Relaxed crystal structures

Mg4AlTi7O16 (P-1), relaxed in r2SCAN+U:
{"group": "P-1", "cell": {"a": 6.043, "b": 5.963, "c": 8.542, "alpha": 89.98, "beta": 90.45, "gamma": 90.69}, "sites": [["Al", "1b", 0, 0, 0.5], ["Ti", "1d", 0.5, 0, 0], ["Ti", "1e", 0.5, 0.5, 0], ["Ti", "1g", 0, 0.5, 0.5], ["Ti", "2i", 0.7541, 0.2522, 0.7461], ["Ti", "2i", 0.2512, 0.2504, 0.7526], ["Mg", "2i", -0.0023, 0.2457, 0.1283], ["Mg", "2i", 0.4975, 0.2446, 0.3795], ["O", "2i", 0.0089, 0.0173, 0.7256], ["O", "2i", 0.4889, 0.9823, 0.2366], ["O", "2i", 0.7293, 0.2602, 0.9948], ["O", "2i", 0.7834, 0.7544, 0.4969], ["O", "2i", 0.5089, 0.52, 0.2481], ["O", "2i", 0.9932, 0.4786, 0.7436], ["O", "2i", 0.2244, 0.7722, 0.4951], ["O", "2i", 0.2597, 0.2441, 0.9932]]}

LiMg3Ti7SiO16 (P1), relaxed in r2SCAN+U:
{"group": "P1", "cell": {"a": 6.028, "b": 5.989, "c": 8.42, "alpha": 90.7, "beta": 90.67, "gamma": 90.49}, "sites": [["Si", "1a", -0.0045, 0.0001, 0.5032], ["Ti", "1a", 0.5051, -0.0024, 0.0041], ["Ti", "1a", 0.5047, 0.5027, -0.0032], ["Ti", "1a", -0.0056, 0.4955, 0.4975], ["Ti", "1a", 0.7482, 0.247, 0.7455], ["Ti", "1a", 0.251, 0.756, 0.2539], ["Ti", "1a", 0.252, 0.2488, 0.7475], ["Ti", "1a", 0.7433, 0.7485, 0.2494], ["Mg", "1a", 1.0032, 0.2451, 0.1324], ["Mg", "1a", 0.0036, 0.7513, 0.8667], ["Li", "1a", 0.5006, 0.2438, 0.3777], ["Mg", "1a", 0.4996, 0.7593, 0.6161], ["O", "1a", -0.0041, 0.0051, 0.7181], ["O", "1a", 0.9936, 0.9867, 0.285], ["O", "1a", 0.4879, 0.9805, 0.236], ["O", "1a", 0.5069, 0.0182, 0.7634], ["O", "1a", 0.7333, 0.2601, 0.9954], ["O", "1a", 0.2711, 0.7399, 0.004], ["O", "1a", 0.7877, 0.7775, 0.4975], ["O", "1a", 0.2043, 0.2176, 0.5115], ["O", "1a", 0.5093, 0.5287, 0.2483], ["O", "1a", 0.4989, 0.4871, 0.7468], ["O", "1a", 0.9921, 0.4777, 0.7343], ["O", "1a", 0.0103, 0.522, 0.2633], ["O", "1a", 0.206, 0.7812, 0.4977], ["O", "1a", 0.7914, 0.215, 0.505], ["O", "1a", 0.2583, 0.2443, 0.9833], ["O", "1a", 0.7462, 0.7555, 0.0064]]}

LiMg3Ti7SiO16 (P1), relaxed in HSE06:
{"group": "P1", "cell": {"a": 6.008, "b": 5.98, "c": 8.382, "alpha": 90.54, "beta": 90.19, "gamma": 90.1}, "sites": [["Si", "1a", -0.0005, -0.0003, 0.5043], ["Ti", "1a", 0.5009, -0.0005, 0.0078], ["Ti", "1a", 0.5037, 0.4994, -0.007], ["Ti", "1a", -0.0019, 0.4955, 0.495], ["Ti", "1a", 0.7483, 0.2466, 0.7445], ["Ti", "1a", 0.2541, 0.7532, 0.2523], ["Ti", "1a", 0.2519, 0.2487, 0.7477], ["Ti", "1a", 0.7442, 0.7536, 0.2506], ["Mg", "1a", -0.0007, 0.2464, 0.1324], ["Mg", "1a", 0.0011, 0.7487, 0.8673], ["Li", "1a", 0.5021, 0.2421, 0.3796], ["Mg", "1a", 0.5012, 0.762, 0.617], ["O", "1a", -0.003, 0.0053, 0.7192], ["O", "1a", 1.0013, 0.9826, 0.282], ["O", "1a", 0.4988, 0.9884, 0.2368], ["O", "1a", 0.5085, 0.0204, 0.7635], ["O", "1a", 0.7306, 0.2615, 0.995], ["O", "1a", 0.2686, 0.741, 0.0061], ["O", "1a", 0.7911, 0.7789, 0.4966], ["O", "1a", 0.2068, 0.2167, 0.511], ["O", "1a", 0.4984, 0.5389, 0.2482], ["O", "1a", 0.4975, 0.4865, 0.7457], ["O", "1a", 0.9905, 0.4761, 0.7339], ["O", "1a", -0.0001, 0.5193, 0.2639], ["O", "1a", 0.2081, 0.7798, 0.4987], ["O", "1a", 0.7951, 0.2147, 0.5047], ["O", "1a", 0.2558, 0.246, 0.9828], ["O", "1a", 0.7403, 0.7532, 0.0075]]}

NaMg3Ti7SiO16 (P1), relaxed in r2SCAN+U:
{"group": "P1", "cell": {"a": 6.074, "b": 6.027, "c": 8.481, "alpha": 90.91, "beta": 90.55, "gamma": 90.46}, "sites": [["Si", "1a", -0.0028, -0.0017, 0.5075], ["Ti", "1a", 0.504, -0.0033, 0.0006], ["Ti", "1a", 0.5052, 0.5046, -0.0068], ["Ti", "1a", -0.0045, 0.4948, 0.4999], ["Ti", "1a", 0.7516, 0.2466, 0.7477], ["Ti", "1a", 0.251, 0.757, 0.2513], ["Ti", "1a", 0.2495, 0.2495, 0.7515], ["Ti", "1a", 0.747, 0.7538, 0.2478], ["Mg", "1a", 0.0013, 0.2464, 0.1324], ["Mg", "1a", 0.0032, 0.7506, 0.8681], ["Na", "1a", 0.4954, 0.2561, 0.3849], ["Mg", "1a", 0.5005, 0.7605, 0.6182], ["O", "1a", -0.0042, 0.002, 0.7217], ["O", "1a", 0.9953, 0.9894, 0.2872], ["O", "1a", 0.4877, 0.9732, 0.2277], ["O", "1a", 0.5069, 0.0213, 0.7625], ["O", "1a", 0.7314, 0.2607, 0.9959], ["O", "1a", 0.2708, 0.739, 0.0014], ["O", "1a", 0.789, 0.7778, 0.4974], ["O", "1a", 0.1972, 0.2165, 0.5198], ["O", "1a", 0.511, 0.5428, 0.2376], ["O", "1a", 0.499, 0.4844, 0.7438], ["O", "1a", 0.9912, 0.4788, 0.7361], ["O", "1a", 0.0116, 0.5217, 0.2659], ["O", "1a", 0.2074, 0.7819, 0.4975], ["O", "1a", 0.8009, 0.2134, 0.5126], ["O", "1a", 0.2583, 0.2447, 0.9848], ["O", "1a", 0.7457, 0.7567, 0.0051]]}

LiMg3Ti7PO16 (P1), relaxed in r2SCAN+U:
{"group": "P1", "cell": {"a": 6.019, "b": 6.027, "c": 8.375, "alpha": 90.01, "beta": 90.37, "gamma": 90.86}, "sites": [["P", "1a", -0.0053, 0.0015, 0.5032], ["Ti", "1a", 0.5051, -0.0027, 0.0043], ["Ti", "1a", 0.5047, 0.5031, -0.0036], ["Ti", "1a", -0.0039, 0.4969, 0.4982], ["Ti", "1a", 0.7531, 0.255, 0.7415], ["Ti", "1a", 0.2458, 0.7499, 0.2572], ["Ti", "1a", 0.2533, 0.2526, 0.7502], ["Ti", "1a", 0.7401, 0.7433, 0.2485], ["Mg", "1a", -0.0007, 0.2483, 0.1322], ["Mg", "1a", 0.0065, 0.7495, 0.8677], ["Li", "1a", 0.5034, 0.2365, 0.3717], ["Mg", "1a", 0.4996, 0.7688, 0.6182], ["O", "1a", -0.0063, 0.0037, 0.7118], ["O", "1a", 0.9955, 0.9874, 0.2911], ["O", "1a", 0.4882, 0.9767, 0.2369], ["O", "1a", 0.5065, 0.0225, 0.7633], ["O", "1a", 0.7299, 0.2617, 0.9959], ["O", "1a", 0.274, 0.7381, 0.0032], ["O", "1a", 0.7962, 0.7848, 0.4999], ["O", "1a", 0.1944, 0.2088, 0.5085], ["O", "1a", 0.5061, 0.5251, 0.2505], ["O", "1a", 0.5004, 0.4904, 0.7429], ["O", "1a", 0.9973, 0.4769, 0.7437], ["O", "1a", 0.0044, 0.5245, 0.2542], ["O", "1a", 0.2019, 0.7986, 0.5018], ["O", "1a", 0.7931, 0.1948, 0.4997], ["O", "1a", 0.2574, 0.2411, 0.9842], ["O", "1a", 0.7465, 0.758, 0.0057]]}

Li3Mg5Ti14Si2O32 (P1), relaxed in r2SCAN+U:
{"group": "P1", "cell": {"a": 8.466, "b": 8.443, "c": 10.308, "alpha": 66.57, "beta": 65.76, "gamma": 90.12}, "sites": [["Si", "1a", 0.1895, 0.1877, 0.3723], ["Si", "1a", 0.5601, 0.8145, 0.6267], ["Ti", "1a", 0.8123, 0.5618, 0.1259], ["Ti", "1a", 0.3122, 0.0602, 0.1294], ["Ti", "1a", 0.0663, 0.3109, 0.131], ["Ti", "1a", 0.934, 0.9424, 0.3819], ["Ti", "1a", 0.6777, 0.6876, 0.3749], ["Ti", "1a", 0.5598, 0.8137, 0.1245], ["Ti", "1a", 0.4365, 0.4363, 0.3765], ["Ti", "1a", 0.447, 0.9357, 0.8752], ["Ti", "1a", 0.3216, 0.0589, 0.6178], ["Ti", "1a", 0.1959, 0.6889, 0.8671], ["Ti", "1a", 0.935, 0.4343, 0.876], ["Ti", "1a", 0.0619, 0.3185, 0.6244], ["Ti", "1a", 0.808, 0.5645, 0.6281], ["Ti", "1a", 0.6963, 0.192, 0.8678], ["Li", "1a", 0.4994, 0.5017, -0.0009], ["Li", "1a", 0.2555, 0.7545, 0.5004], ["Li", "1a", 0.7525, 0.2437, 0.5011], ["Mg", "1a", 0.0071, -0.0025, -0.0007], ["Mg", "1a", 0.3817, 0.3843, 0.747], ["Mg", "1a", 0.8798, 0.878, 0.74], ["Mg", "1a", 0.1201, 0.6136, 0.2596], ["Mg", "1a", 0.6187, 0.1212, 0.2577], ["O", "1a", 0.063, 0.0736, 0.1354], ["O", "1a", 0.21, 0.9318, 0.8604], ["O", "1a", 0.9411, 0.1936, 0.8661], ["O", "1a", 0.8083, 0.7947, 0.1295], ["O", "1a", 0.575, 0.5704, 0.1371], ["O", "1a", 0.7109, 0.4398, 0.8608], ["O", "1a", 0.4506, 0.7125, 0.838], ["O", "1a", 0.29, 0.2913, 0.1619], ["O", "1a", 0.3473, 0.8141, 0.6288], ["O", "1a", 0.4547, 0.6853, 0.3661], ["O", "1a", 0.1895, 0.9767, 0.367], ["O", "1a", 0.053, 0.5444, 0.6293], ["O", "1a", 0.809, 0.3149, 0.6402], ["O", "1a", 0.9764, 0.1797, 0.3729], ["O", "1a", 0.6905, 0.4526, 0.3564], ["O", "1a", 0.5527, 0.0265, 0.6286], ["O", "1a", 0.3181, 0.3106, 0.6104], ["O", "1a", 0.172, 0.4469, 0.883], ["O", "1a", 0.4354, 0.1784, 0.8934], ["O", "1a", 0.5705, 0.6028, 0.6184], ["O", "1a", 0.7787, 0.8122, 0.621], ["O", "1a", 0.6769, 0.9414, 0.8781], ["O", "1a", 0.9396, 0.6773, 0.8855], ["O", "1a", 0.0878, 0.085, 0.5908], ["O", "1a", 0.0515, 0.5538, 0.1191], ["O", "1a", 0.9194, 0.6992, 0.3876], ["O", "1a", 0.1902, 0.3995, 0.3791], ["O", "1a", 0.3173, 0.8176, 0.1232], ["O", "1a", 0.5689, 0.0552, 0.1117], ["O", "1a", 0.401, 0.1892, 0.3798], ["O", "1a", 0.6768, 0.9199, 0.409], ["O", "1a", 0.8198, 0.3282, 0.1224]]}

Mg4Ti7O13(BO3) (P1), relaxed in r2SCAN+U:
{"group": "P1", "cell": {"a": 6.079, "b": 6.057, "c": 8.492, "alpha": 91.8, "beta": 89.87, "gamma": 89.8}, "sites": [["B", "1a", -0.0021, 0.1407, 0.4195], ["Ti", "1a", 0.5012, 0, 0.0001], ["Ti", "1a", 0.498, 0.4958, 0], ["Ti", "1a", -0.0022, 0.5359, 0.5071], ["Ti", "1a", 0.7628, 0.2266, 0.746], ["Ti", "1a", 0.2536, 0.7499, 0.2646], ["Ti", "1a", 0.2441, 0.2287, 0.7506], ["Ti", "1a", 0.7453, 0.7499, 0.2571], ["Mg", "1a", 0.9977, 0.2654, 0.1144], ["Mg", "1a", 0.0031, 0.7451, 0.882], ["Mg", "1a", 0.4972, 0.2527, 0.3711], ["Mg", "1a", 0.5031, 0.729, 0.6317], ["O", "1a", 0.0022, 0.0217, 0.7634], ["O", "1a", 0.9993, 1.0161, 0.2802], ["O", "1a", 0.4982, 0.9863, 0.2358], ["O", "1a", 0.5029, -0.0032, 0.7648], ["O", "1a", 0.7265, 0.2583, 0.9896], ["O", "1a", 0.2724, 0.7401, 0.0156], ["O", "1a", 0.7494, 0.7174, 0.4873], ["O", "1a", 0.1928, 0.2253, 0.4846], ["O", "1a", 0.5025, 0.5122, 0.2389], ["O", "1a", 0.5026, 0.4439, 0.7418], ["O", "1a", 1.0034, 0.4758, 0.744], ["O", "1a", 0.0013, 0.524, 0.259], ["O", "1a", 0.2593, 0.7151, 0.4882], ["O", "1a", 0.8012, 0.2218, 0.4852], ["O", "1a", 0.2668, 0.2478, 0.9909], ["O", "1a", 0.7401, 0.7527, 0.0194]]}
